Relaxed structures from a DFT study of an O vacancy near the interface of Al2O3 on 4H-SiC(0001)

They can include metastable forms and reference structures, such as a clean host or a free molecule. Learned potentials proposed many of the starting structures, and made any amorphous part.

A periodic cell (Al100C150H8O161Si150), relaxed in HSE06:
569
Lattice="10.6706 11.0892 0 -11.5242 11.0892 0 0.2194 0.2714 24.2736" pbc="T T T"
C -3.358 11.876 0.126
C 7.74 11.876 0.13
C -0.782 3.074 0.226
C -3.793 3.738 0.22
C -4.622 6.647 0.231
C 0.426 8.2 0.209
C -5.522 9.618 0.187
C 5.576 9.619 0.187
C -1.207 14.159 0.221
C -4.219 14.827 0.216
C -7.252 15.519 0.183
C 3.845 15.518 0.184
C -5.049 17.736 0.23
C -0.001 19.288 0.209
C 0.046 0.081 0.292
C -7.678 7.508 0.281
C 3.42 7.509 0.28
C -2.429 8.903 0.256
C -8.519 10.471 0.275
C 2.578 10.471 0.277
C -0.381 11.17 0.293
C -6.36 12.598 0.322
C 4.738 12.598 0.326
C -2.856 19.992 0.256
C 2.205 2.328 0.374
C 1.28 5.228 0.369
C -1.647 5.97 0.432
C 1.778 13.415 0.376
C 0.853 16.313 0.363
C -2.074 17.059 0.43
Si -2.501 2.512 0.798
Si -6.368 6.182 0.773
Si 4.729 6.183 0.772
Si -4.213 8.392 0.798
Si 6.884 8.393 0.797
Si -5.049 11.345 0.81
Si 6.048 11.345 0.812
Si -2.926 13.6 0.794
Si -5.925 14.351 0.849
Si 0.449 1.831 0.886
Si -3.376 5.44 0.91
Si 1.693 7.007 0.87
Si -7.187 9.201 0.908
Si 3.911 9.202 0.908
Si -10.233 9.89 0.887
Si 0.864 9.89 0.888
Si -2.107 10.671 0.86
Si 8.991 10.671 0.861
Si 0.023 12.919 0.887
Si 5.171 14.35 0.851
Si -3.802 16.529 0.907
Si 1.266 18.094 0.867
Si 2.626 4.047 1.005
Si -1.193 7.691 0.991
Si -8.044 12.152 0.989
Si 3.054 12.152 0.991
Si 2.198 15.134 1.005
Si -1.62 18.78 0.991
Si -0.4 4.732 1.058
Si -0.828 15.819 1.051
C -2.505 2.514 2.729
C -6.369 6.218 2.71
C 4.728 6.218 2.709
C -4.199 8.431 2.717
C 6.899 8.431 2.717
C -5.063 11.378 2.728
C 6.035 11.378 2.731
C -2.931 13.603 2.726
C 0.483 1.796 2.781
C -3.373 5.463 2.794
C 1.742 6.96 2.776
C -1.224 7.699 2.846
C -7.215 9.198 2.781
C 3.882 9.199 2.782
C -10.191 9.917 2.778
C 0.907 9.918 2.779
C -2.083 10.66 2.757
C 9.015 10.66 2.759
C -8.06 12.14 2.831
C 3.038 12.14 2.834
C 0.057 12.885 2.781
C -5.929 14.352 2.753
C 5.168 14.352 2.756
C -3.799 16.553 2.792
C 1.315 18.048 2.774
C -1.65 18.788 2.845
C 2.61 4.018 2.85
C -0.387 4.734 2.888
C 2.183 15.107 2.851
C -0.813 15.822 2.883
Si -1.236 1.296 3.397
Si -2.109 4.227 3.436
Si -5.087 4.989 3.392
Si 3.039 5.753 3.417
Si -2.945 7.197 3.409
Si -5.919 7.941 3.36
Si 5.178 7.941 3.36
Si -8.918 8.683 3.412
Si 2.18 8.684 3.413
Si -0.805 9.434 3.419
Si -3.788 10.154 3.379
Si 7.309 10.155 3.38
Si -6.761 10.903 3.415
Si 4.337 10.904 3.417
Si -9.776 11.64 3.42
Si 1.322 11.64 3.421
Si -1.662 12.384 3.395
Si -4.639 13.11 3.365
Si 6.458 13.11 3.369
Si -7.618 13.872 3.436
Si 3.479 13.872 3.438
Si -2.534 15.316 3.432
Si -5.514 16.079 3.389
Si 2.612 16.842 3.417
Si -3.371 18.286 3.408
Si -1.232 20.523 3.419
Si 0.903 3.504 3.463
Si 0.053 6.471 3.462
Si 0.476 14.593 3.462
Si -0.373 17.56 3.461
C -1.233 1.297 5.297
C 0.907 3.504 5.337
C -2.096 4.239 5.321
C 3.04 5.737 5.309
C 0.053 6.467 5.337
C -2.944 7.205 5.301
C -5.925 7.943 5.271
C 5.173 7.944 5.27
C -8.914 8.681 5.304
C 2.184 8.681 5.305
C -0.803 9.433 5.306
C -3.792 10.156 5.278
C 7.305 10.157 5.281
C -6.775 10.901 5.301
C 4.322 10.902 5.303
C -9.77 11.639 5.307
C 1.328 11.639 5.308
C -1.659 12.385 5.294
C -4.646 13.114 5.273
C 6.45 13.114 5.278
C -7.627 13.862 5.317
C 3.47 13.862 5.32
C 0.481 14.593 5.337
C -2.522 15.329 5.317
C -5.509 16.081 5.287
C 5.588 16.081 5.29
C 2.613 16.827 5.31
C -0.374 17.556 5.336
C -3.371 18.295 5.3
C -1.231 20.523 5.306
Si 0.475 1.778 5.938
Si 2.616 4.008 5.937
Si -0.383 4.737 5.946
Si -3.374 5.481 5.926
Si 4.747 6.226 5.923
Si 1.76 6.96 5.945
Si -1.236 7.705 5.928
Si -4.224 8.437 5.917
Si 6.873 8.437 5.918
Si -7.203 9.174 5.921
Si 3.895 9.174 5.922
Si 0.905 9.913 5.931
Si -2.09 10.66 5.917
Si 9.007 10.661 5.92
Si -5.068 11.389 5.912
Si 6.029 11.389 5.916
Si -8.059 12.133 5.925
Si 3.038 12.133 5.927
Si 0.049 12.868 5.937
Si -2.949 13.606 5.925
Si 8.147 13.607 5.93
Si -5.915 14.355 5.917
Si 5.182 14.355 5.922
Si 2.19 15.097 5.94
Si -0.809 15.827 5.944
Si -3.8 16.571 5.922
Si 4.319 17.315 5.926
Si 1.333 18.049 5.945
Si -1.663 18.795 5.927
Si 0.478 21.002 5.931
C 0.48 1.777 7.821
C 2.616 4.004 7.822
C -0.381 4.736 7.827
C -3.364 5.488 7.808
C 4.748 6.226 7.812
C 1.759 6.95 7.827
C -1.234 7.708 7.804
C -4.228 8.438 7.804
C 6.87 8.438 7.806
C -7.209 9.176 7.816
C 3.889 9.176 7.817
C 0.909 9.905 7.814
C -2.092 10.661 7.801
C 9.004 10.662 7.806
C -5.078 11.387 7.797
C 6.018 11.387 7.803
C -8.06 12.135 7.807
C 3.037 12.135 7.81
C 0.054 12.866 7.819
C -2.953 13.608 7.813
C 8.142 13.609 7.819
C -5.912 14.359 7.804
C 5.184 14.36 7.81
C 2.189 15.093 7.825
C -0.807 15.826 7.825
C -3.789 16.578 7.803
C 4.32 17.314 7.815
C 1.331 18.041 7.828
C -1.661 18.798 7.804
C 0.481 20.995 7.815
Si -0.817 3.003 8.436
Si -1.66 5.989 8.443
Si 0.473 8.178 8.448
Si -2.522 8.935 8.435
Si 8.575 8.935 8.438
Si -0.375 11.133 8.432
Si -3.385 11.88 8.437
Si 7.711 11.882 8.444
Si -6.347 12.631 8.421
Si 4.749 12.632 8.428
Si -9.332 13.367 8.446
Si 1.766 13.367 8.448
Si -1.242 14.093 8.434
Si -7.196 15.587 8.436
Si 3.901 15.587 8.444
Si -2.086 17.078 8.441
Si 0.046 19.269 8.45
Si -0.803 22.223 8.435
Si 1.33 5.225 8.459
Si -4.639 6.713 8.454
Si 3.464 7.451 8.452
Si -5.502 9.665 8.455
Si 5.595 9.664 8.459
Si -8.488 10.415 8.45
Si 2.61 10.415 8.451
Si -4.211 14.869 8.452
Si 6.883 14.869 8.461
Si 0.902 16.315 8.46
Si -5.065 17.8 8.452
Si 3.037 18.541 8.454
C -0.831 2.988 10.315
C -1.642 6.006 10.314
C -4.634 6.71 10.337
C 3.454 7.445 10.348
C 0.482 8.164 10.34
C -2.526 8.943 10.312
C 8.57 8.943 10.315
C -0.37 11.119 10.312
C -3.408 11.874 10.332
C 7.687 11.878 10.342
C -6.348 12.645 10.292
C 4.747 12.645 10.3
C -1.255 14.079 10.312
C -7.194 15.58 10.329
C 3.901 15.58 10.34
C -2.069 17.096 10.312
C -5.059 17.795 10.336
C 3.026 18.537 10.35
C 0.054 19.257 10.343
C -0.799 22.209 10.318
C 1.328 5.207 10.363
C -5.515 9.659 10.359
C 5.582 9.656 10.364
C -8.49 10.43 10.355
C 2.607 10.427 10.356
C -9.327 13.373 10.355
C 1.771 13.373 10.358
C -4.2 14.892 10.366
C 6.891 14.894 10.379
C 0.9 16.298 10.365
Si 0.473 1.765 10.899
Si 2.628 4.006 10.943
Si -0.411 4.727 10.934
Si 4.763 6.222 10.938
Si 0.904 9.882 10.946
Si -2.099 10.661 10.902
Si 8.994 10.662 10.907
Si 0.045 12.854 10.895
Si -2.97 13.596 10.893
Si 8.123 13.6 10.903
Si -5.899 14.359 10.912
Si 5.192 14.357 10.934
Si 2.198 15.096 10.949
Si -0.838 15.819 10.937
Si 4.335 17.314 10.943
Si -3.313 5.553 11.035
Si 1.752 6.922 10.964
Si -1.241 7.729 10.954
Si -4.225 8.429 10.99
Si 6.873 8.423 10.993
Si -7.223 9.17 10.952
Si 3.873 9.166 10.955
Si -5.123 11.386 10.974
Si 5.97 11.384 10.98
Si -8.034 12.16 10.956
Si 3.061 12.157 10.96
Si -3.738 16.636 11.03
Si 1.323 18.014 10.964
Si -1.669 18.817 10.956
Si 0.478 20.975 10.95
H 0.501 1.72 12.373
H 4.733 6.195 12.428
H 0.067 12.808 12.37
H 4.306 17.291 12.433
O -0.521 4.652 12.516
O -2.014 10.747 12.535
O 9.068 10.742 12.542
O -0.952 15.755 12.519
O 2.793 4.023 12.623
O 1.836 6.875 12.627
O -1.349 7.912 12.607
O -4.188 8.304 12.588
O 6.912 8.284 12.589
O -7.346 9.261 12.604
O 3.741 9.252 12.605
O 0.879 9.678 12.589
O -5.35 11.435 12.603
O 5.739 11.43 12.607
O 3.202 12.246 12.639
O -7.885 12.255 12.633
O -3.089 13.536 12.555
O 8.005 13.558 12.57
O -5.901 14.287 12.585
O 5.175 14.275 12.612
O 2.351 15.109 12.631
O 1.405 17.97 12.626
O -1.778 18.992 12.609
O 0.46 20.778 12.595
O -3.101 5.733 12.66
O -3.522 16.799 12.659
Al -2.975 7.456 13.538
Al -6.853 10.834 13.47
Al 4.249 10.814 13.48
Al -7.481 14.009 13.544
Al -1.723 4.066 13.645
Al 3.569 13.969 13.569
Al -3.414 18.517 13.553
Al 2.008 8.493 13.668
Al -0.916 9.451 13.68
Al -1.954 12.141 13.743
Al -4.611 13.456 13.747
Al -2.171 15.201 13.654
Al 1.591 19.58 13.665
Al -1.364 20.522 13.684
Al 9.122 12.118 13.769
Al 6.474 13.476 13.772
Al 2.565 5.422 13.927
Al 2.112 16.502 13.934
O -0.767 2.596 14.139
O -1.201 13.715 14.13
O -0.599 11.137 14.397
O 10.46 11.106 14.422
O -3.346 3.794 14.601
O -2.393 8.937 14.605
O -8.373 10.133 14.595
O 2.709 10.153 14.589
O -3.561 12.122 14.597
O 7.507 12.131 14.613
O -6.377 13.051 14.631
O -3.785 14.867 14.582
O -2.822 19.987 14.612
O 3.946 4.398 14.723
O 2.876 7.084 14.723
O 4.693 13.037 14.67
O 2.446 18.163 14.72
O 0.475 8.773 14.773
O 3.467 15.444 14.756
O 0.058 19.882 14.774
Al -10.02 11.016 14.873
Al 1.102 11.072 14.883
O -9.512 12.73 14.891
O 1.612 12.792 14.887
O 1.286 4.53 14.955
O -1.284 5.205 15.035
O 0.82 15.647 14.957
O -1.766 16.321 15.047
Al 0.711 2.781 15.06
O 5.161 10.401 15.099
O -5.952 10.485 15.141
Al 0.269 13.899 15.056
O -3.423 6.84 15.229
O -3.904 17.913 15.237
Al -3.034 5.177 15.678
Al -3.576 16.232 15.719
Al -4.41 11.194 15.776
Al 6.629 11.189 15.777
Al 0.177 5.48 15.976
Al -0.302 16.586 15.979
Al -7.279 9.62 16.065
Al 3.823 9.628 16.051
Al -2.93 8.408 16.212
Al -6.78 12.463 16.236
Al -3.382 19.483 16.218
Al 4.246 12.584 16.315
Al 3.961 15.431 16.445
Al -7.082 15.479 16.413
Al 2.846 7.17 16.482
Al 2.407 18.252 16.476
O -0.139 2.391 16.641
O 0.983 6.894 16.621
Al 0.384 8.626 16.598
O -10.519 10.667 16.629
O 0.59 10.701 16.625
O -0.57 13.488 16.632
O 0.538 17.986 16.615
Al -0.056 19.716 16.604
O -6.575 8.005 16.82
O 4.52 8.01 16.834
O -8.79 8.883 16.847
O 2.308 8.896 16.836
O 5.698 15.395 16.82
O -5.297 15.465 16.759
O -3.727 10.026 16.893
O 7.354 10.029 16.888
O -5.121 12.479 16.891
O 5.931 12.475 16.911
O -7.627 11.123 17.027
O 3.471 11.137 17.005
O -1.382 8.474 17.147
O -7.476 13.859 17.129
O -1.824 19.556 17.151
O -2.215 5.079 17.305
O 3.252 5.533 17.26
O -2.646 16.157 17.314
O 2.8 16.612 17.259
Al 0.235 0.942 17.566
O 0.349 4.706 17.634
Al -0.184 12.058 17.584
O -0.098 15.806 17.637
O -3.805 7.461 17.701
Al -4.674 14.04 17.699
Al 6.411 14.021 17.726
O -4.237 18.545 17.713
Al -1.057 3.569 17.754
Al -1.49 14.66 17.752
Al -9.176 10.44 17.858
Al 1.928 10.458 17.852
O -2.992 13.721 18.104
O 8.102 13.724 18.09
Al -5.469 7.782 18.195
Al 5.625 7.79 18.207
Al 1.883 5.169 18.414
Al -2.462 6.49 18.356
O -9.679 12.183 18.382
O 1.437 12.215 18.381
Al 1.433 16.268 18.411
Al -2.891 17.569 18.358
O -1.429 11.221 18.547
O 9.66 11.23 18.546
Al 2.899 13.241 18.471
O 0.586 9.073 18.623
Al -8.246 13.198 18.573
O 0.153 20.151 18.629
Al -3.974 10.312 18.68
Al 7.129 10.317 18.677
O -5.553 9.482 18.884
O 5.549 9.489 18.893
Al -1.195 9.084 18.973
Al -1.627 20.157 18.976
O -0.467 2.624 19.24
O 2.375 3.551 19.201
O -0.868 13.684 19.216
O 1.968 14.655 19.16
O -8.397 9.988 19.348
O 2.709 9.993 19.338
O -1.282 7.248 19.416
Al -2.371 12.542 19.402
Al 8.723 12.55 19.402
O 5.744 14.549 19.394
O -5.364 14.553 19.364
O -1.71 18.327 19.418
O -5.735 6.465 19.514
O 5.359 6.464 19.52
O -4.15 11.898 19.547
O 6.956 11.902 19.544
O -6.924 12.276 19.483
O 4.183 12.289 19.474
O -2.904 9.31 19.613
O 8.194 9.308 19.613
O 1.698 6.432 19.682
Al -6.789 10.466 19.676
Al 4.313 10.482 19.673
O 1.265 17.524 19.683
O -2.964 5.519 19.758
Al 1.784 8.429 19.837
O -3.394 16.603 19.765
Al 1.352 19.51 19.844
Al -4.62 5.122 19.95
Al -5.051 16.21 19.95
Al 1.011 2.838 20.12
Al 0.621 13.904 20.086
Al -5.612 13.144 20.46
Al 5.475 13.147 20.478
O -7.724 8.121 20.62
O 3.372 8.125 20.62
Al -1.668 6.297 20.92
Al -2.095 17.38 20.924
O -0.891 9.701 20.968
O -1.318 20.785 20.969
Al -6.668 6.888 21.061
Al 4.425 6.891 21.064
O 1.092 12.448 21.053
O -10.01 12.458 21.053
O 0.681 4.179 21.199
O -1.91 12.249 21.204
O 9.188 12.247 21.207
O 0.275 15.246 21.18
Al 1.505 5.813 21.428
Al -2.582 9.19 21.412
Al 8.514 9.189 21.413
O -6.589 10.32 21.44
O 4.507 10.327 21.439
Al 1.08 16.891 21.424
O 1.368 9.097 21.523
Al -0.372 11.355 21.502
Al 10.723 11.351 21.502
O 0.941 20.18 21.528
O 3.423 5.471 21.611
O -7.108 13.644 21.613
O 3.99 13.641 21.623
O 2.998 16.557 21.607
O -0.075 6.847 21.73
O -2.818 7.402 21.712
O -0.5 17.929 21.731
O -3.243 18.488 21.714
O -4.646 5.151 21.786
O -4.322 13.429 21.792
O 6.774 13.426 21.803
O -5.073 16.236 21.786
O -5.37 7.873 21.86
O 5.726 7.875 21.86
O -1.852 4.698 22.016
Al -8.072 9.327 22.049
Al 3.026 9.33 22.048
O -3.835 10.358 21.972
O 7.263 10.358 21.973
O -2.267 15.776 22.01
Al -8.543 12.531 22.138
Al 2.555 12.528 22.137
Al -3.27 12.03 22.383
Al 7.829 12.03 22.386
Al -3.44 3.958 22.526
Al -0.011 8.531 22.528
Al -5.35 9.591 22.495
Al 5.746 9.595 22.494
Al -3.861 15.046 22.522
Al -0.439 19.614 22.529
Al -4.21 6.786 22.575
Al -7.586 15.154 22.626
Al 3.508 15.152 22.629
Al -4.639 17.875 22.575
Al -0.26 4.219 22.741
Al -0.673 15.284 22.726
O -8.338 10.962 23.049
O -7.564 8.058 23.145
O 3.532 8.06 23.144
O -1.744 9.143 23.132
O 2.758 10.961 23.052
O -2.171 20.231 23.133
O 2.608 2.815 23.194
O 1.223 5.266 23.23
O -11.141 11.435 23.153
O -0.047 11.435 23.154
O 2.179 13.9 23.195
O 0.801 16.342 23.222
H -6.166 12.864 23.503
H 4.931 12.864 23.506
H -1.376 6.288 23.618
H -1.802 17.373 23.616
